Relaxed structures from a DFT study of these cases:
- solid Ti(C5H5)(NMe2)2Cl; molecular crystal, 4 formula units per primitive cell
- gaseous Ti(C5H5)(NMe2)2Cl; 4 formula units per primitive cell

They can include metastable forms, forms that only their symmetry keeps from distorting, and reference structures, such as a clean host or a free molecule. Many lattices were held, and may come from another functional.

The crystal (TiC9H17N2Cl), relaxed in rev-vdW-DF2 with the lattice free:
{"group": "P2_1/c", "cell": {"a": 9.363, "b": 10.967, "c": 12.936, "beta": 119.92}, "sites": [["C", "4e", 0.0316, 0.2293, 0.5343], ["C", "4e", 0.0493, 0.6532, 0.2711], ["C", "4e", 0.0558, 0.5393, 0.3256], ["C", "4e", 0.1611, 0.573, 0.9842], ["C", "4e", 0.1998, 0.6687, 0.2708], ["C", "4e", 0.2094, 0.0167, 0.8565], ["C", "4e", 0.2975, 0.5623, 0.3221], ["C", "4e", 0.4488, 0.2115, 0.5465], ["C", "4e", 0.4701, 0.199, 0.3692], ["Cl", "4e", 0.3017, 0.5422, 0.6315], ["H", "4e", 0.0384, 0.0026, 0.157], ["H", "4e", 0.0472, 0.1885, 0.4624], ["H", "4e", 0.0506, 0.2193, 0.2608], ["H", "4e", 0.0528, 0.1718, 0.0346], ["H", "4e", 0.0588, 0.5288, 0.9047], ["H", "4e", 0.1294, 0.1908, 0.6202], ["H", "4e", 0.1711, 0.5285, 0.0645], ["H", "4e", 0.2329, 0.748, 0.2363], ["H", "4e", 0.255, 0.1023, 0.9042], ["H", "4e", 0.2754, 0.5559, 0.9823], ["H", "4e", 0.3145, 0.2217, 0.4851], ["H", "4e", 0.3473, 0.2393, 0.3093], ["H", "4e", 0.4209, 0.5455, 0.3366], ["H", "4e", 0.4512, 0.7181, 0.17], ["H", "4e", 0.4549, 0.0988, 0.3691], ["H", "4e", 0.4711, 0.1138, 0.5719], ["H", "4e", 0.4821, 0.2354, 0.1272], ["N", "4e", 0.132, 0.703, 0.9845], ["N", "4e", 0.4583, 0.7495, 0.0102], ["Ti", "4e", 0.2586, 0.6676, 0.4713]]}

A free molecule (9 C, 1 Cl, 17 H, 2 N and 1 Ti atoms), relaxed in rev-vdW-DF2:
30
pbc="F F F"
H 0.509 1.985 2.755
H -0.161 0.362 3.069
H -0.897 1.398 1.81
H 2.737 1.031 2.284
H 2.895 -0.25 1.061
H 2.11 -0.607 2.636
H -2.623 1.184 -2.257
H -3.096 1.357 -0.548
H -2.739 -0.26 -1.211
H -1.932 -1.795 0.261
H 0.364 -2.332 1.557
H -1.387 -1.689 -2.397
H 2.336 -2.496 -0.285
H 1.246 -2.111 -2.715
H -1.326 2.945 -0.163
H -0.789 2.812 -1.87
H 0.367 2.515 -0.547
Cl 2.224 0.694 -1.779
N 0.949 0.547 1.268
N -1.047 0.957 -0.861
C 0.057 1.099 2.266
C 2.227 0.155 1.836
C -2.435 0.792 -1.236
C -0.962 -1.953 -0.206
C 0.246 -2.238 0.48
C -0.677 -1.905 -1.603
C 1.279 -2.333 -0.488
C 0.703 -2.139 -1.775
C -0.678 2.375 -0.859
Ti 0.498 -0.098 -0.484
